Relaxed structures: C2/m BaBiO3(001) on I41/amd GdVO4(110)

2 cells of BaBiO3(001) on 2 of GdVO4(110), with [010] along [001]; the film is strained by +3.0% and −4.6% in the plane and +1.2% along its normal. The learned potential PET-MAD placed the film on the substrate, for up to three pairs of terminations. DFT then relaxed up to 6 Å on each side of the interface, with the rest of the substrate held and the rest of the film rigid, and the same atoms of each slab alone.

The interface (20 Ba, 20 Bi, 16 Gd, 124 O and 16 V atoms), relaxed in r2SCAN+rVV10:
196
Lattice="3.3437 5.3591 0 -8.5894 5.3591 0 0 0 60.48" pbc="T T F"
O -1.287 4.131 7.447
O -3.91 9.49 7.447
O -1.327 1.228 7.454
O -3.95 6.587 7.454
V -1.312 2.681 8.317
V -3.935 8.04 8.317
Gd -5.609 5.36 8.545
Gd 0.358 5.36 8.545
O -2.749 2.307 9.264
O 0.118 3.055 9.274
O -5.372 7.666 9.264
O -2.505 8.414 9.274
O -4.009 4.939 10.019
O 1.958 4.939 10.019
O -7.209 5.785 10.014
O -1.242 5.785 10.014
V 0 0.001 10.93
Gd -4.295 2.68 10.878
Gd 1.672 2.68 10.878
V -2.623 5.36 10.93
O -2.422 3.944 11.845
O -5.045 9.303 11.845
O -0.196 1.412 11.851
O -2.819 6.771 11.851
O -5.412 3.936 12.478
O 0.555 3.936 12.478
O -5.798 6.781 12.476
O 0.168 6.781 12.476
Gd -1.311 2.68 13.404
V -5.606 5.359 13.404
V 0.36 5.359 13.404
Gd -3.934 8.039 13.404
O -6.974 4.925 14.334
O -1.007 4.925 14.334
O -4.239 5.793 14.334
O 1.728 5.793 14.334
O 0.304 2.246 15.004
O -2.927 3.113 15.004
O -2.319 7.605 15.004
O -5.55 8.473 15.004
Gd 0 0 15.935
V -4.295 2.68 15.935
V 1.672 2.68 15.935
Gd -2.623 5.359 15.935
O -4.506 4.098 16.865
O 1.46 4.098 16.865
O -6.706 6.62 16.865
O -0.74 6.62 16.865
O -1.1 1.261 17.535
O -1.523 4.099 17.535
O -3.723 6.62 17.535
O -4.146 9.458 17.535
V -1.311 2.68 18.466
Gd -5.606 5.359 18.466
Gd 0.36 5.359 18.466
V -3.934 8.039 18.466
O -2.679 2.246 19.396
O 0.056 3.113 19.396
O -5.302 7.605 19.396
O -2.567 8.473 19.396
O -3.99 4.925 20.066
O 1.976 4.925 20.066
O -7.222 5.793 20.066
O -1.255 5.793 20.066
V 0 0 20.997
Gd -4.295 2.68 20.997
Gd 1.672 2.68 20.997
V -2.623 5.359 20.997
O -0.223 1.411 21.93
O -2.835 6.792 21.879
O -5.056 9.299 21.913
O -2.423 3.956 21.954
O -5.4 3.957 22.533
O -5.821 6.793 22.598
O 0.545 3.956 22.658
O 0.109 6.786 22.723
V -5.572 5.357 23.491
Gd -3.929 8.039 23.453
Gd -1.335 2.671 23.58
V 0.349 5.348 23.631
O -6.903 4.899 24.447
O -4.197 5.754 24.395
O 1.742 5.753 24.537
O -0.968 4.892 24.628
O -2.302 7.467 24.9
O 0.31 2.112 25.048
O -5.382 8.497 25.129
O -2.819 3.094 25.36
V -6.867 8.021 25.892
V -1.094 8.121 25.907
Gd -8.44 5.295 26.057
Gd -2.698 5.359 26.178
O -4.842 4.215 26.613
O 1.453 4.033 26.843
O -6.661 6.697 26.879
O -1.133 6.93 27.135
Bi 1.231 6.55 28.088
O -0.217 0.282 28.423
O -2.77 4.947 28.384
Ba 1.377 2.699 29.216
Ba -5.029 3.325 29.194
O 0.231 5.305 29.42
O -4.387 8.372 29.368
O -1.585 2.622 29.562
O -6.095 5.63 29.665
Bi -1.774 4.728 30.2
Bi -4.473 10.15 30.363
O -1.872 6.664 31.077
O -3.531 4.145 31.318
O 2.395 4.025 31.4
O 0.537 1.218 31.5
Ba -4.584 6.677 31.518
Ba 1.213 6.455 31.693
O -0.681 4.126 31.889
O -3.381 9.314 31.996
Bi -1.598 8.41 32.836
Bi 0.983 2.959 32.877
O -5.871 7.272 33.821
O 0.095 7.272 33.821
Ba -1.866 4.763 34.224
Ba -4.489 10.122 34.224
O -0.389 1.943 34.419
O -4.648 4.686 34.413
O 1.318 4.686 34.413
O -3.012 7.302 34.419
Bi -4.745 6.564 35.43
Bi 1.222 6.564 35.43
O -2.222 3.082 36.446
O -6.47 5.816 36.446
O -0.503 5.816 36.446
O -4.845 8.441 36.446
Ba 0.963 3.004 36.637
Ba -1.66 8.363 36.637
O -3.619 5.86 37.038
O 2.348 5.86 37.038
Bi -1.902 4.791 37.988
Bi -4.525 10.15 37.988
O -0.184 3.723 38.937
O -2.807 9.082 38.937
Ba -4.768 6.574 39.339
Ba 1.198 6.574 39.339
O -3.291 3.754 39.534
O -7.551 6.497 39.529
O -1.584 6.497 39.529
O -5.914 9.113 39.534
Bi 0.943 3.016 40.545
Bi -1.68 8.375 40.545
O -0.783 2.268 41.561
O -5.124 4.893 41.561
O 0.843 4.893 41.561
O -3.405 7.627 41.561
Ba -1.94 4.815 41.752
Ba -4.563 10.174 41.752
O -6.521 7.67 42.153
O -0.555 7.67 42.153
Bi -4.805 6.601 43.103
Bi 1.162 6.602 43.103
O -3.086 5.534 44.052
O 2.88 5.534 44.052
Ba 0.919 3.026 44.454
Ba -1.704 8.385 44.454
O -1.863 2.949 44.644
O -6.193 5.565 44.649
O -0.227 5.565 44.649
O -4.486 8.308 44.644
Bi -1.96 4.827 45.66
Bi -4.583 10.186 45.66
O 0.563 1.344 46.676
O -3.685 4.079 46.676
O 2.282 4.079 46.676
O -2.06 6.703 46.676
Ba -4.842 6.626 46.868
Ba 1.125 6.626 46.868
O -0.834 4.122 47.269
O -3.457 9.481 47.269
Bi 0.877 3.053 48.202
Bi -1.715 8.396 48.248
O -0.012 7.304 49.14
O -5.987 7.326 49.3
Ba -4.55 10.159 49.501
O -0.441 1.926 49.741
Ba -2.043 4.876 49.691
O -4.816 4.717 49.82
O 1.316 4.723 49.752
O -3.126 7.446 49.819
Bi 1.164 6.592 50.742
Bi -4.846 6.624 50.86
O -2.244 3.065 51.653
O -0.502 5.836 51.663
O -6.774 5.942 51.81
O -5.104 8.652 51.815
Ba 0.5 3.278 51.918
Ba -1.52 8.263 51.953
O -3.662 5.89 52.266
O 2.327 5.89 52.522
Bi -4.628 10.208 53.109

The strained slab of C2/m BaBiO3(001) alone (20 Ba, 20 Bi and 60 O atoms), relaxed in r2SCAN+rVV10:
100
Lattice="3.3437 5.3591 0 -8.5894 5.3591 0 0 0 38.4" pbc="T T F"
Bi 1.155 6.441 6.64
O -0.402 0.51 7.426
O -3.135 5.516 7.553
O 0.064 5.108 7.804
O -2.329 2.658 7.947
Ba 1.393 2.684 7.856
Ba -5.059 3.291 7.856
O -4.53 8.402 7.995
O -6.18 5.591 8.183
Bi -1.892 4.777 8.902
Bi -4.527 10.155 9.035
O -1.715 6.674 9.89
O 2.308 4.071 10.028
O 0.6 1.243 10.142
O -3.59 4.148 10.119
Ba -4.593 6.644 10.093
Ba 1.181 6.54 10.242
O -0.748 3.897 10.359
O -3.411 9.274 10.589
Bi -1.613 8.386 11.522
Bi 0.994 2.953 11.562
O -5.881 7.264 12.482
O 0.086 7.264 12.482
Ba -1.875 4.756 12.884
Ba -4.498 10.115 12.884
O -0.398 1.936 13.079
O -4.658 4.679 13.074
O 1.309 4.679 13.074
O -3.021 7.295 13.079
Bi -4.754 6.557 14.091
Bi 1.212 6.557 14.091
O -2.231 3.074 15.106
O -6.479 5.809 15.107
O -0.513 5.809 15.107
O -4.854 8.434 15.106
Ba 0.953 2.997 15.298
Ba -1.67 8.356 15.298
O -3.628 5.852 15.699
O 2.338 5.852 15.699
Bi -1.912 4.783 16.649
Bi -4.535 10.143 16.649
O -0.194 3.716 17.597
O -2.817 9.075 17.597
Ba -4.778 6.567 18
Ba 1.189 6.567 18
O -3.301 3.747 18.195
O -7.56 6.49 18.189
O -1.594 6.49 18.189
O -5.923 9.106 18.195
Bi 0.933 3.009 19.206
Bi -1.69 8.368 19.206
O -0.792 2.26 20.222
O -5.133 4.885 20.222
O 0.833 4.885 20.222
O -3.415 7.62 20.222
Ba -1.949 4.808 20.413
Ba -4.572 10.167 20.413
O -6.531 7.663 20.814
O -0.564 7.663 20.814
Bi -4.814 6.594 21.764
Bi 1.152 6.594 21.764
O -3.096 5.527 22.712
O 2.87 5.527 22.712
Ba 0.909 3.018 23.115
Ba -1.713 8.377 23.115
O -1.873 2.941 23.304
O -6.203 5.558 23.31
O -0.236 5.558 23.31
O -4.496 8.3 23.304
Bi -1.969 4.819 24.321
Bi -4.592 10.178 24.321
O 0.554 1.337 25.337
O -3.694 4.071 25.337
O 2.272 4.071 25.337
O -2.069 6.696 25.337
Ba -4.851 6.618 25.528
Ba 1.115 6.618 25.528
O -0.844 4.115 25.929
O -3.466 9.474 25.929
Bi 0.868 3.045 26.862
Bi -1.725 8.389 26.909
O -0.022 7.296 27.801
O -5.997 7.318 27.96
Ba -4.56 10.152 28.161
O -0.45 1.919 28.401
O 1.307 4.715 28.412
Ba -2.052 4.868 28.352
O -4.826 4.709 28.48
O -3.135 7.439 28.479
Bi 1.155 6.585 29.402
Bi -4.856 6.617 29.52
O -2.254 3.058 30.314
O -0.512 5.829 30.323
O -6.783 5.935 30.471
O -5.113 8.645 30.475
Ba 0.49 3.27 30.578
Ba -1.529 8.255 30.614
O -3.672 5.883 30.926
O 2.317 5.883 31.183
Bi -4.638 10.2 31.77
